Relaxed structures: Im-3m Fe(111) on P63/mmc Zn(0001)

3 cells of Fe(111) on 7 of Zn(0001), with [11-2] along [5-4-10]; the film is strained by −0.6% and −0.6% in the plane and +0.6% along its normal. The learned potential PET-MAD placed the film on the substrate, for up to three pairs of terminations. DFT then relaxed up to 6 Å on each side of the interface, with the rest of the substrate held and the rest of the film rigid, and the same atoms of each slab alone.

The interface (Fe42Zn35), relaxed in r2SCAN+rVV10:
77
Lattice="-1.3139 6.8271 0 -5.2555 -4.5514 0 0 0 35.84" pbc="T T F"
Zn -5.263 -1.517 7.011
Zn -2.636 -1.517 7.011
Zn -3.95 0.759 7.011
Zn -1.322 0.759 7.011
Zn -5.263 3.034 7.011
Zn -2.636 3.034 7.011
Zn -1.322 5.31 7.011
Zn -5.261 -3.035 9.389
Zn -3.947 -0.759 9.389
Zn -1.319 -0.759 9.389
Zn -5.261 1.516 9.389
Zn -2.633 1.516 9.389
Zn -3.947 3.792 9.389
Zn -1.319 3.792 9.389
Zn -5.255 -1.517 11.685
Zn -2.628 -1.517 11.685
Zn -3.942 0.759 11.685
Zn -1.314 0.759 11.685
Zn -5.255 3.034 11.685
Zn -2.628 3.034 11.685
Zn -1.314 5.31 11.685
Zn -5.335 -2.788 13.838
Zn -1.098 -0.858 13.836
Zn -2.818 1.335 13.836
Zn -5.272 -0.009 13.958
Zn -3.969 3.775 14.061
Zn -3.124 -0.758 15.338
Zn -5.733 2.242 15.343
Zn -1.763 3.045 15.349
Zn -4.838 -2.278 16.303
Zn -3.552 1.519 16.293
Zn -2.239 5.29 16.307
Zn -5.296 -0.005 17.193
Zn -1.355 0.756 17.188
Zn -3.982 3.782 17.224
Fe -3.108 -0.765 18.054
Fe -5.736 2.267 18.055
Fe -1.789 3.031 18.053
Fe -4.86 -2.288 18.842
Fe -3.538 1.512 18.838
Fe -2.233 5.308 18.842
Fe -5.294 -0.007 19.703
Fe -1.355 0.752 19.704
Fe -3.982 3.787 19.716
Fe -3.109 -0.765 20.499
Fe -5.73 2.267 20.5
Fe -1.79 3.031 20.5
Fe -4.859 -2.283 21.331
Fe -3.541 1.511 21.33
Fe -2.23 5.306 21.331
Fe -5.295 -0.006 22.182
Fe -1.353 0.753 22.183
Fe -3.981 3.787 22.183
Fe -3.106 -0.763 22.998
Fe -5.732 2.27 22.998
Fe -1.791 3.029 22.998
Fe -4.857 -2.281 23.808
Fe -3.543 1.512 23.808
Fe -2.229 5.305 23.808
Fe -5.295 -0.005 24.637
Fe -1.353 0.754 24.637
Fe -3.981 3.788 24.637
Fe -3.105 -0.763 25.467
Fe -5.733 2.271 25.467
Fe -1.791 3.03 25.467
Fe -4.857 -2.281 26.296
Fe -3.543 1.512 26.296
Fe -2.229 5.305 26.296
Fe -5.295 -0.005 27.126
Fe -1.353 0.754 27.126
Fe -3.981 3.788 27.126
Fe -3.105 -0.763 27.955
Fe -5.733 2.271 27.955
Fe -1.791 3.03 27.955
Fe -4.857 -2.281 28.785
Fe -3.543 1.512 28.785
Fe -2.229 5.305 28.785

The strained slab of Im-3m Fe(111) alone (Fe42), relaxed in r2SCAN+rVV10:
42
Lattice="-1.3139 6.8271 0 -5.2555 -4.5514 0 0 0 24" pbc="T T F"
Fe -3.139 -0.761 6.734
Fe -5.723 2.249 6.733
Fe -1.785 3.052 6.734
Fe -4.866 -2.304 7.53
Fe -3.526 1.522 7.531
Fe -2.251 5.321 7.529
Fe -5.3 -0.004 8.161
Fe -1.359 0.754 8.201
Fe -3.986 3.789 8.181
Fe -3.116 -0.763 9.113
Fe -5.734 2.266 9.114
Fe -1.792 3.036 9.113
Fe -4.862 -2.283 9.949
Fe -3.544 1.513 9.95
Fe -2.236 5.308 9.949
Fe -5.299 -0.004 10.758
Fe -1.357 0.754 10.768
Fe -3.984 3.788 10.762
Fe -3.11 -0.763 11.604
Fe -5.735 2.27 11.604
Fe -1.794 3.031 11.605
Fe -4.859 -2.281 12.415
Fe -3.545 1.512 12.415
Fe -2.232 5.305 12.415
Fe -5.297 -0.005 13.244
Fe -1.355 0.753 13.244
Fe -3.983 3.788 13.244
Fe -3.107 -0.764 14.074
Fe -5.735 2.271 14.074
Fe -1.794 3.029 14.074
Fe -4.859 -2.281 14.903
Fe -3.545 1.512 14.903
Fe -2.232 5.305 14.903
Fe -5.297 -0.005 15.732
Fe -1.355 0.753 15.732
Fe -3.983 3.788 15.732
Fe -3.107 -0.764 16.562
Fe -5.735 2.271 16.562
Fe -1.794 3.029 16.562
Fe -4.859 -2.281 17.391
Fe -3.545 1.512 17.391
Fe -2.232 5.305 17.391
